Relaxed structures from a DFT study of a vacancy of Si next to interstitial O in SiC (P63mc)

They can include metastable forms and reference structures, such as a clean host or a free molecule. Learned potentials proposed many of the starting structures, and made any amorphous part.

A periodic cell (C200OSi199, charge -1, net moment 1 μB), relaxed in r2SCAN:
400
Lattice="15.3894 0 0 -7.6947 13.3276 0 0 0 20.1543" pbc="T T T"
Si 0.014 0.005 0.003
Si 6.141 0.005 0.003
Si 9.228 0.003 0.001
Si 12.316 0.003 0.001
Si -1.522 2.664 0.001
Si 7.676 2.664 0.001
Si 10.772 2.663 0.003
Si -3.075 5.325 0.002
Si 9.23 5.325 0.002
Si -1.539 7.993 0.001
Si 1.537 8.005 0.001
Si 4.618 8.005 0.001
Si 7.694 7.993 0.001
Si 10.772 7.99 0.001
Si -6.151 10.657 0.003
Si -3.083 10.657 0.003
Si -0.007 10.668 0.002
Si 3.077 10.669 0.001
Si 6.161 10.667 0.002
Si -4.617 13.323 0.003
C 1.687 2.739 1.818
C 4.467 2.739 1.818
C -4.617 13.052 1.812
C 0.026 0.001 1.89
C 6.129 0.001 1.89
C 9.224 0.004 1.888
C 12.32 0.004 1.888
C -1.471 2.661 1.889
C 7.625 2.661 1.889
C 10.772 2.661 1.891
C -3.07 5.318 1.891
C 0.015 5.326 1.887
C 6.14 5.326 1.887
C 9.225 5.318 1.891
C 3.077 5.381 1.884
C -1.533 7.982 1.889
C 1.536 8.013 1.889
C 4.619 8.013 1.889
C 7.687 7.982 1.889
C 10.772 7.979 1.889
C -3.066 10.624 1.891
C 9.22 10.624 1.891
C -0.006 10.67 1.891
C 3.077 10.673 1.89
C 6.161 10.67 1.891
O 3.077 2.086 1.974
Si 0.121 1.77 2.532
Si 6.034 1.77 2.532
Si 9.204 1.779 2.519
Si 12.34 1.779 2.519
Si -1.518 4.436 2.521
Si 7.673 4.436 2.521
Si 10.772 4.437 2.519
Si 1.574 4.473 2.533
Si 4.58 4.473 2.533
Si -3.074 7.097 2.52
Si 0.007 7.105 2.521
Si 3.077 7.136 2.522
Si 6.148 7.105 2.521
Si 9.229 7.097 2.52
Si -4.617 9.759 2.52
Si -1.535 9.758 2.521
Si 1.535 9.787 2.52
Si 4.62 9.787 2.52
Si 7.69 9.758 2.521
Si -6.153 12.41 2.536
Si -3.082 12.41 2.536
Si -0.017 12.451 2.522
Si 3.077 12.45 2.52
Si 6.171 12.451 2.522
C 0.022 1.779 4.418
C 6.133 1.779 4.418
C 9.225 1.78 4.413
C 12.319 1.78 4.413
C -1.532 4.442 4.415
C 1.546 4.447 4.422
C 4.609 4.447 4.422
C 7.687 4.442 4.415
C 10.772 4.441 4.415
C -3.077 7.103 4.416
C 0.002 7.107 4.417
C 3.077 7.117 4.418
C 6.152 7.107 4.417
C 9.231 7.103 4.416
C -4.617 9.765 4.418
C -1.538 9.767 4.418
C 1.537 9.78 4.416
C 4.617 9.78 4.416
C 7.693 9.767 4.418
C -6.156 12.426 4.424
C -3.079 12.426 4.423
C -0.006 12.443 4.417
C 3.077 12.446 4.415
C 6.161 12.443 4.417
C 3.077 1.767 4.596
Si 0.016 0.002 5.038
Si 3.077 0.031 5.028
Si 6.139 0.002 5.038
Si 9.227 0.003 5.036
Si 12.317 0.003 5.036
Si 1.583 2.647 5.043
Si 4.572 2.647 5.043
Si -1.52 2.662 5.033
Si 7.675 2.662 5.033
Si 10.772 2.664 5.032
Si -3.074 5.326 5.037
Si 0.01 5.327 5.041
Si 3.077 5.333 5.045
Si 6.145 5.327 5.041
Si 9.229 5.326 5.037
Si -1.537 7.993 5.038
Si 1.538 8.001 5.039
Si 4.616 8.001 5.039
Si 7.692 7.993 5.038
Si 10.772 7.992 5.038
Si -6.154 10.661 5.041
Si -3.081 10.661 5.041
Si -0.005 10.666 5.037
Si 3.077 10.668 5.037
Si 6.159 10.666 5.037
C 0.003 0.001 6.93
C 6.152 0.001 6.93
C 9.231 0.001 6.927
C 12.313 0.001 6.927
C -1.537 2.666 6.927
C 7.692 2.666 6.927
C 10.772 2.664 6.924
C -3.078 5.328 6.927
C -0.001 5.333 6.932
C 3.077 5.335 6.935
C 6.156 5.333 6.932
C 9.232 5.328 6.927
C -1.539 7.994 6.929
C 1.538 7.999 6.929
C 4.617 7.999 6.929
C 7.694 7.994 6.929
C 10.772 7.992 6.929
C -3.079 10.655 6.933
C -0.002 10.664 6.928
C 3.077 10.665 6.928
C 6.157 10.664 6.928
C 9.234 10.655 6.933
C -4.617 13.303 6.949
C 1.525 2.678 6.954
C 4.63 2.678 6.954
Si 1.548 0.891 7.556
Si 4.606 0.891 7.556
Si 7.689 0.889 7.555
Si 10.772 0.888 7.555
Si 13.856 0.889 7.555
Si 0 3.555 7.567
Si 3.077 3.55 7.561
Si 6.154 3.555 7.567
Si 9.231 3.55 7.553
Si 12.313 3.55 7.553
Si -1.538 6.218 7.557
Si 1.538 6.219 7.559
Si 4.616 6.219 7.559
Si 7.693 6.218 7.557
Si 10.772 6.216 7.556
Si -3.078 8.883 7.558
Si -0.002 8.886 7.557
Si 3.077 8.887 7.557
Si 6.157 8.886 7.557
Si 9.233 8.883 7.558
Si -4.617 11.547 7.567
Si -1.544 11.552 7.557
Si 1.537 11.552 7.556
Si 4.618 11.552 7.556
Si 7.699 11.552 7.557
C 1.538 0.888 9.459
C 4.616 0.888 9.459
C 7.694 0.889 9.454
C 10.772 0.888 9.453
C 13.851 0.889 9.454
C -0.007 3.558 9.465
C 3.077 3.557 9.462
C 6.161 3.558 9.465
C 9.234 3.553 9.452
C 12.31 3.553 9.452
C -1.541 6.22 9.455
C 1.537 6.221 9.456
C 4.618 6.221 9.456
C 7.695 6.22 9.455
C 10.772 6.217 9.453
C -3.079 8.882 9.456
C -0.002 8.886 9.454
C 3.077 8.887 9.454
C 6.156 8.886 9.454
C 9.233 8.882 9.456
C -4.617 11.542 9.465
C -1.541 11.55 9.455
C 1.538 11.551 9.453
C 4.617 11.551 9.453
C 7.696 11.55 9.455
Si 0.002 0.001 10.075
Si 6.153 0.001 10.075
Si 9.232 0.001 10.074
Si 12.312 0.001 10.074
Si -1.54 2.666 10.078
Si 1.537 2.666 10.075
Si 4.617 2.666 10.075
Si 7.695 2.666 10.078
Si 10.772 2.665 10.074
Si -3.079 5.33 10.075
Si -0.002 5.332 10.079
Si 3.077 5.331 10.077
Si 6.157 5.332 10.079
Si 9.233 5.33 10.075
Si -1.54 7.996 10.076
Si 1.538 7.998 10.075
Si 4.617 7.998 10.075
Si 7.695 7.996 10.076
Si 10.772 7.994 10.076
Si -6.155 10.659 10.079
Si -3.079 10.659 10.079
Si -0.002 10.663 10.075
Si 3.077 10.664 10.075
Si 6.157 10.663 10.075
Si -4.617 13.325 10.075
C -0.001 -0.001 11.966
C 6.156 -0.001 11.966
C 9.233 0 11.966
C 12.311 0 11.966
C 1.538 2.666 11.967
C 4.617 2.666 11.967
C 7.696 2.665 11.968
C 10.772 2.665 11.965
C 13.848 2.665 11.968
C -3.079 5.33 11.966
C -0.001 5.333 11.968
C 3.077 5.334 11.967
C 6.156 5.333 11.968
C 9.233 5.33 11.966
C -4.617 7.995 11.967
C -1.539 7.996 11.966
C 1.538 7.999 11.965
C 4.617 7.999 11.965
C 7.694 7.996 11.966
C -3.077 10.66 11.969
C 0 10.663 11.966
C 3.077 10.664 11.965
C 6.155 10.663 11.966
C 9.232 10.66 11.969
C -4.617 13.326 11.967
Si -0.001 1.777 12.595
Si 3.077 1.776 12.593
Si 6.155 1.777 12.595
Si 9.234 1.777 12.596
Si 12.31 1.777 12.596
Si -1.539 4.443 12.596
Si 1.538 4.443 12.594
Si 4.616 4.443 12.594
Si 7.694 4.442 12.596
Si 10.772 4.442 12.596
Si -3.078 7.107 12.596
Si 0 7.11 12.596
Si 3.077 7.111 12.594
Si 6.155 7.11 12.596
Si 9.233 7.107 12.596
Si -4.617 9.773 12.596
Si -1.539 9.773 12.596
Si 1.538 9.776 12.595
Si 4.616 9.776 12.595
Si 7.693 9.773 12.596
Si -6.156 12.439 12.595
Si -3.078 12.439 12.595
Si -0.001 12.44 12.596
Si 3.077 12.44 12.596
Si 6.156 12.44 12.596
C -0.002 1.776 14.489
C 3.077 1.776 14.488
C 6.156 1.776 14.489
C 9.234 1.777 14.492
C 12.31 1.777 14.492
C -1.539 4.443 14.491
C 1.539 4.444 14.488
C 4.616 4.444 14.488
C 7.694 4.443 14.492
C 10.772 4.442 14.493
C -3.078 7.107 14.493
C 0 7.111 14.491
C 3.077 7.114 14.488
C 6.154 7.111 14.491
C 9.233 7.107 14.493
C -4.617 9.772 14.492
C -1.538 9.773 14.491
C 1.539 9.777 14.492
C 4.616 9.777 14.492
C 7.692 9.773 14.491
C -6.157 12.438 14.49
C -3.078 12.438 14.49
C 0 12.44 14.492
C 3.077 12.441 14.492
C 6.155 12.44 14.492
Si 0 0 15.114
Si 3.077 -0.001 15.112
Si 6.154 0 15.114
Si 9.233 0.001 15.116
Si 12.311 0.001 15.116
Si -1.54 2.665 15.113
Si 1.538 2.665 15.108
Si 4.617 2.665 15.108
Si 7.694 2.665 15.113
Si 10.772 2.665 15.117
Si -3.078 5.33 15.117
Si 0 5.333 15.111
Si 3.077 5.337 15.107
Si 6.154 5.333 15.111
Si 9.233 5.33 15.117
Si -4.617 7.995 15.116
Si -1.539 7.997 15.116
Si 1.539 8 15.114
Si 4.616 8 15.114
Si 7.693 7.997 15.116
Si -3.077 10.661 15.113
Si -0.001 10.663 15.116
Si 3.077 10.664 15.116
Si 6.156 10.663 15.116
Si 9.232 10.661 15.113
C 0.001 0 17.002
C 6.153 0 17.002
C 9.232 0.001 17.005
C 12.312 0.001 17.005
C -1.54 2.665 17
C 1.538 2.667 16.993
C 4.617 2.667 16.993
C 7.694 2.665 17
C 10.772 2.666 17.007
C -3.078 5.329 17.006
C 0 5.335 16.998
C 3.077 5.343 16.99
C 6.154 5.335 16.998
C 9.232 5.329 17.006
C -1.539 7.996 17.004
C 1.538 8.002 17.003
C 4.617 8.002 17.003
C 7.694 7.996 17.004
C 10.772 7.993 17.004
C -3.076 10.658 16.998
C -0.002 10.664 17.005
C 3.077 10.666 17.005
C 6.156 10.664 17.005
C 9.231 10.658 16.998
C -4.617 13.324 16.998
Si 1.542 0.889 17.632
Si 4.612 0.889 17.632
Si 7.69 0.889 17.636
Si 10.772 0.888 17.638
Si 13.854 0.889 17.636
Si -0.001 3.557 17.624
Si 3.077 3.567 17.608
Si 6.156 3.557 17.624
Si 9.231 3.551 17.639
Si 12.313 3.551 17.639
Si -1.539 6.219 17.636
Si 1.538 6.225 17.63
Si 4.617 6.225 17.63
Si 7.693 6.219 17.636
Si 10.772 6.216 17.638
Si -3.079 8.883 17.636
Si -0.002 8.888 17.636
Si 3.077 8.889 17.636
Si 6.157 8.888 17.636
Si 9.233 8.883 17.636
Si -4.617 11.543 17.629
Si -1.543 11.551 17.637
Si 1.537 11.553 17.637
Si 4.618 11.553 17.637
Si 7.698 11.551 17.637
C 1.545 0.897 19.525
C 4.609 0.897 19.525
C 7.687 0.888 19.531
C 10.772 0.887 19.532
C 13.857 0.888 19.531
C 9.228 3.547 19.536
C 12.316 3.547 19.536
C -0.001 3.562 19.512
C 3.077 3.583 19.483
C 6.155 3.562 19.512
C -1.537 6.217 19.53
C 1.537 6.23 19.525
C 4.618 6.23 19.525
C 7.692 6.217 19.53
C 10.772 6.211 19.532
C -3.078 8.878 19.529
C -0.003 8.89 19.531
C 3.077 8.892 19.531
C 6.158 8.89 19.531
C 9.233 8.878 19.529
C -4.617 11.536 19.508
C -1.546 11.553 19.531
C 1.536 11.553 19.531
C 4.619 11.553 19.531
C 7.7 11.553 19.531
Si 1.555 2.688 20.104
Si 4.599 2.688 20.104
Si 3.077 5.346 20.147
Si 0.005 5.331 20.152
Si 6.15 5.331 20.152
